Relaxed structures from a DFT study of CH2OH adsorbed on Si-terminated C54-TiSi2(111)

They can include metastable forms and reference structures, such as a clean host or a free molecule. Learned potentials proposed many of the starting structures, and made any amorphous part.

A slab (CH3OSi48Ti24), relaxed in rev-vdW-DF2 with the first 30 atoms held:
77
Lattice="11.8869 0 0 -3.2621 11.4608 0 0 0 22.5" pbc="T T F"
Si 0.07 2.651 6
Si 6.014 2.651 6
Si 2.945 6.471 6
Si 8.889 6.471 6
Si -0.123 10.292 6
Si 5.82 10.292 6
Si 3.042 1.896 6.934
Si 8.986 1.896 6.934
Si -0.026 5.716 6.934
Si 5.917 5.716 6.934
Si 2.849 9.536 6.934
Si 8.792 9.536 6.934
Ti 5.072 0.384 7.256
Ti 11.016 0.384 7.256
Ti 2.004 4.204 7.256
Ti 7.947 4.204 7.256
Ti -1.065 8.024 7.256
Ti 4.879 8.024 7.256
Ti -0.968 3.448 8.19
Ti 4.975 3.448 8.19
Ti 1.907 7.269 8.19
Ti 7.85 7.269 8.19
Ti -1.162 11.089 8.19
Ti 4.782 11.089 8.19
Si 1.062 1.936 8.512
Si 7.005 1.936 8.512
Si 3.937 5.757 8.512
Si 9.88 5.757 8.512
Si 0.868 9.577 8.512
Si 6.812 9.577 8.512
Si 9.938 1.204 9.444
Si 4.002 1.217 9.458
Si 0.913 5.035 9.452
Si 6.874 5.027 9.462
Si -2.139 8.849 9.456
Si 3.805 8.839 9.457
Si 8.871 3.448 9.721
Si 2.904 3.461 9.741
Si -0.149 7.279 9.729
Si 5.803 7.267 9.726
Si 2.728 11.085 9.731
Si 8.668 11.091 9.716
Si 5.917 2.708 10.55
Si 2.813 6.493 10.54
Si 8.772 6.522 10.544
Si -0.244 10.338 10.545
Si 5.689 10.326 10.549
Si -0.04 2.729 10.603
Ti 1.994 1.194 11.131
Ti 7.952 1.183 11.117
Ti -1.08 5.011 11.111
Ti 4.868 5.002 11.133
Ti 1.802 8.823 11.119
Ti 7.742 8.816 11.122
Ti 4.944 0.431 11.902
Ti 10.857 0.395 11.871
Ti 7.843 4.242 11.906
Ti -1.211 8.086 11.899
Ti 4.765 8.094 11.883
Ti 1.859 4.252 12.009
Si 3.869 2.733 12.185
Si 9.882 2.745 12.223
Si 0.75 6.584 12.245
Si -2.313 10.375 12.242
Si 6.702 6.551 12.255
Si 3.638 10.387 12.256
Si 6.188 2.574 12.913
Si 9.037 6.413 12.905
Si 3.082 6.535 12.888
Si 0.022 10.235 12.908
Si 5.971 10.233 12.922
Si 0.296 2.214 13.004
O 1.745 4.046 14.237
C 0.772 3.051 14.671
H 1.749 4.839 14.807
H -0.104 3.544 15.121
H 1.237 2.368 15.402

A slab (CH3OSi48Ti24), relaxed in rev-vdW-DF2 with the first 30 atoms held:
77
Lattice="11.8869 0 0 -3.2621 11.4608 0 0 0 22.5" pbc="T T F"
Si 0.07 2.651 6
Si 6.014 2.651 6
Si 2.945 6.471 6
Si 8.889 6.471 6
Si -0.123 10.292 6
Si 5.82 10.292 6
Si 3.042 1.896 6.934
Si 8.986 1.896 6.934
Si -0.026 5.716 6.934
Si 5.917 5.716 6.934
Si 2.849 9.536 6.934
Si 8.792 9.536 6.934
Ti 5.072 0.384 7.256
Ti 11.016 0.384 7.256
Ti 2.004 4.204 7.256
Ti 7.947 4.204 7.256
Ti -1.065 8.024 7.256
Ti 4.879 8.024 7.256
Ti -0.968 3.448 8.19
Ti 4.975 3.448 8.19
Ti 1.907 7.269 8.19
Ti 7.85 7.269 8.19
Ti -1.162 11.089 8.19
Ti 4.782 11.089 8.19
Si 1.062 1.936 8.512
Si 7.005 1.936 8.512
Si 3.937 5.757 8.512
Si 9.88 5.757 8.512
Si 0.868 9.577 8.512
Si 6.812 9.577 8.512
Si 3.994 1.202 9.444
Si 9.947 1.218 9.457
Si 0.93 5.026 9.462
Si 6.855 5.032 9.452
Si -2.138 8.838 9.457
Si 3.804 8.849 9.456
Si 2.928 3.449 9.722
Si 8.848 3.462 9.746
Si -0.14 7.267 9.727
Si 5.796 7.279 9.729
Si 2.726 11.09 9.716
Si 8.672 11.085 9.731
Si -0.029 2.707 10.549
Si 2.828 6.522 10.543
Si 8.758 6.495 10.539
Si -0.256 10.326 10.549
Si 5.699 10.336 10.545
Si 5.898 2.727 10.603
Ti 2.011 1.185 11.122
Ti 7.937 1.191 11.118
Ti -1.074 5.002 11.134
Ti 4.864 5.012 11.109
Ti 1.798 8.816 11.122
Ti 7.746 8.823 11.117
Ti 4.912 0.392 11.869
Ti 10.886 0.432 11.901
Ti 1.901 4.24 11.907
Ti -1.182 8.092 11.884
Ti 4.731 8.087 11.898
Ti 7.791 4.245 12.021
Si 9.802 2.733 12.19
Si 3.958 2.751 12.239
Si 6.693 6.588 12.24
Si 3.63 10.377 12.243
Si 0.758 6.55 12.257
Si -2.307 10.387 12.256
Si 0.241 2.573 12.911
Si 3.094 6.412 12.904
Si 9.019 6.529 12.887
Si 0.025 10.232 12.923
Si 5.965 10.236 12.908
Si 6.251 2.198 13.009
O 7.579 4.09 14.245
C 6.89 2.885 14.691
H 8.26 4.396 14.873
H 7.6 2.181 15.155
H 6.098 3.155 15.407

A slab (CH3OSi48Ti24), relaxed in rev-vdW-DF2 with the first 30 atoms held:
77
Lattice="11.8869 0 0 -3.2621 11.4608 0 0 0 22.5" pbc="T T F"
Si 0.07 2.651 6
Si 6.014 2.651 6
Si 2.945 6.471 6
Si 8.889 6.471 6
Si -0.123 10.292 6
Si 5.82 10.292 6
Si 3.042 1.896 6.934
Si 8.986 1.896 6.934
Si -0.026 5.716 6.934
Si 5.917 5.716 6.934
Si 2.849 9.536 6.934
Si 8.792 9.536 6.934
Ti 5.072 0.384 7.256
Ti 11.016 0.384 7.256
Ti 2.004 4.204 7.256
Ti 7.947 4.204 7.256
Ti -1.065 8.024 7.256
Ti 4.879 8.024 7.256
Ti -0.968 3.448 8.19
Ti 4.975 3.448 8.19
Ti 1.907 7.269 8.19
Ti 7.85 7.269 8.19
Ti -1.162 11.089 8.19
Ti 4.782 11.089 8.19
Si 1.062 1.936 8.512
Si 7.005 1.936 8.512
Si 3.937 5.757 8.512
Si 9.88 5.757 8.512
Si 0.868 9.577 8.512
Si 6.812 9.577 8.512
Si 3.989 1.227 9.451
Si 9.946 1.212 9.455
Si 0.932 5.028 9.457
Si 6.865 5.024 9.451
Si -2.13 8.851 9.459
Si 3.797 8.859 9.457
Si 8.866 3.448 9.735
Si 2.925 3.459 9.722
Si -0.147 7.262 9.727
Si 5.794 7.272 9.727
Si 2.711 11.116 9.743
Si 8.676 11.095 9.735
Si -0.04 2.693 10.54
Si 2.827 6.522 10.543
Si 8.766 6.508 10.54
Si -0.223 10.368 10.521
Si 5.725 10.355 10.548
Si 5.883 2.712 10.599
Ti 2.009 1.192 11.142
Ti 7.944 1.19 11.119
Ti -1.068 4.991 11.124
Ti 4.863 5.013 11.087
Ti 1.796 8.817 11.133
Ti 7.747 8.812 11.116
Ti 10.872 0.445 11.898
Ti 1.899 4.238 11.902
Ti 7.787 4.248 11.896
Ti -1.221 8.048 11.892
Ti 4.752 8.073 11.905
Ti 4.947 0.417 12.044
Si 0.763 6.543 12.239
Si 6.697 6.556 12.247
Si 3.686 10.37 12.155
Si 9.745 2.744 12.288
Si 3.979 2.781 12.266
Si -2.345 10.373 12.255
Si 0.2 2.614 12.899
Si 3.098 6.412 12.903
Si 9.024 6.379 12.902
Si -0.029 10.133 12.858
Si 6 10.198 12.914
Si 6.319 2.568 13.095
O 5.245 0.416 14.35
H 4.374 0.622 14.735
C 6.191 1.487 14.698
H 7.15 0.997 14.925
H 5.837 2.02 15.594

A slab (CH3OSi48Ti24), relaxed in rev-vdW-DF2 with the first 30 atoms held:
77
Lattice="11.8869 0 0 -3.2621 11.4608 0 0 0 22.5" pbc="T T F"
Si 0.07 2.651 6
Si 6.014 2.651 6
Si 2.945 6.471 6
Si 8.889 6.471 6
Si -0.123 10.292 6
Si 5.82 10.292 6
Si 3.042 1.896 6.934
Si 8.986 1.896 6.934
Si -0.026 5.716 6.934
Si 5.917 5.716 6.934
Si 2.849 9.536 6.934
Si 8.792 9.536 6.934
Ti 5.072 0.384 7.256
Ti 11.016 0.384 7.256
Ti 2.004 4.204 7.256
Ti 7.947 4.204 7.256
Ti -1.065 8.024 7.256
Ti 4.879 8.024 7.256
Ti -0.968 3.448 8.19
Ti 4.975 3.448 8.19
Ti 1.907 7.269 8.19
Ti 7.85 7.269 8.19
Ti -1.162 11.089 8.19
Ti 4.782 11.089 8.19
Si 1.062 1.936 8.512
Si 7.005 1.936 8.512
Si 3.937 5.757 8.512
Si 9.88 5.757 8.512
Si 0.868 9.577 8.512
Si 6.812 9.577 8.512
Si 6.866 5.022 9.45
Si 3.999 1.204 9.458
Si 9.938 1.21 9.457
Si 0.934 5.031 9.457
Si 3.802 8.848 9.46
Si -2.144 8.852 9.455
Si 2.925 3.448 9.734
Si 8.86 3.456 9.726
Si -0.151 7.269 9.739
Si 5.797 7.268 9.723
Si 2.73 11.091 9.73
Si 8.667 11.094 9.729
Si -0.045 2.695 10.543
Si 5.887 2.695 10.548
Si 2.838 6.523 10.541
Si -0.25 10.32 10.54
Si 5.692 10.342 10.54
Si 8.773 6.549 10.573
Ti 1.996 1.177 11.124
Ti 7.934 1.179 11.128
Ti -1.078 5.006 11.12
Ti 4.878 5.008 11.13
Ti 1.794 8.817 11.132
Ti 7.729 8.836 11.105
Ti 4.937 0.445 11.894
Ti 10.872 0.444 11.898
Ti 7.81 4.244 11.901
Ti 1.869 4.259 11.898
Ti -1.201 8.081 11.926
Ti 4.76 8.074 11.901
Si 9.768 2.73 12.239
Si 0.757 6.551 12.239
Si 6.787 6.586 12.234
Si -2.326 10.389 12.249
Si 3.825 2.75 12.26
Si 3.622 10.376 12.258
Si 0.213 2.6 12.907
Si 6.161 2.599 12.914
Si 9.133 6.184 12.929
Si 3.089 6.416 12.902
Si 5.955 10.249 12.898
Si 0.013 10.29 12.897
H -1.189 7.996 14.036
C -2.099 7.371 14.332
H 8.35 8.692 14.282
O 8.811 8.159 14.964
H -1.67 6.694 15.09

A slab (CH3OSi48Ti24), relaxed in rev-vdW-DF2 with the first 30 atoms held:
77
Lattice="11.8869 0 0 -3.2621 11.4608 0 0 0 22.5" pbc="T T F"
Si 0.07 2.651 6
Si 6.014 2.651 6
Si 2.945 6.471 6
Si 8.889 6.471 6
Si -0.123 10.292 6
Si 5.82 10.292 6
Si 3.042 1.896 6.934
Si 8.986 1.896 6.934
Si -0.026 5.716 6.934
Si 5.917 5.716 6.934
Si 2.849 9.536 6.934
Si 8.792 9.536 6.934
Ti 5.072 0.384 7.256
Ti 11.016 0.384 7.256
Ti 2.004 4.204 7.256
Ti 7.947 4.204 7.256
Ti -1.065 8.024 7.256
Ti 4.879 8.024 7.256
Ti -0.968 3.448 8.19
Ti 4.975 3.448 8.19
Ti 1.907 7.269 8.19
Ti 7.85 7.269 8.19
Ti -1.162 11.089 8.19
Ti 4.782 11.089 8.19
Si 1.062 1.936 8.512
Si 7.005 1.936 8.512
Si 3.937 5.757 8.512
Si 9.88 5.757 8.512
Si 0.868 9.577 8.512
Si 6.812 9.577 8.512
Si -2.152 8.867 9.45
Si 3.996 1.21 9.458
Si 9.936 1.215 9.456
Si 0.925 5.031 9.466
Si 6.865 5.034 9.457
Si 3.801 8.854 9.454
Si 2.92 3.454 9.733
Si 8.855 3.452 9.726
Si 5.8 7.284 9.735
Si 2.726 11.095 9.731
Si 8.665 11.103 9.737
Si -0.173 7.282 9.759
Si -0.049 2.7 10.539
Si 5.891 2.704 10.538
Si 2.853 6.529 10.494
Si 8.783 6.54 10.515
Si -0.248 10.322 10.52
Si 5.704 10.345 10.539
Ti 1.99 1.176 11.138
Ti 7.933 1.188 11.121
Ti -1.085 5.003 11.115
Ti 4.859 5.006 11.132
Ti 1.808 8.815 11.14
Ti 7.742 8.823 11.137
Ti 4.947 0.47 11.886
Ti 10.851 0.462 11.894
Ti 1.86 4.274 11.896
Ti 7.788 4.271 11.888
Ti 4.728 8.114 11.88
Ti -1.221 8.109 11.964
Si 3.8 2.749 12.25
Si 9.742 2.763 12.256
Si 6.637 6.574 12.275
Si -2.37 10.401 12.28
Si 3.601 10.399 12.269
Si 0.662 6.515 12.446
Si 3.044 6.457 12.837
Si 0.189 2.63 12.898
Si 6.135 2.623 12.903
Si 8.948 6.424 12.856
Si 5.937 10.266 12.9
Si -0.048 10.37 12.86
C 0.037 7.207 14.194
H -0.917 7.814 14.15
H 1.376 8.631 14.382
H -0.247 6.318 14.78
O 1.027 7.897 14.93
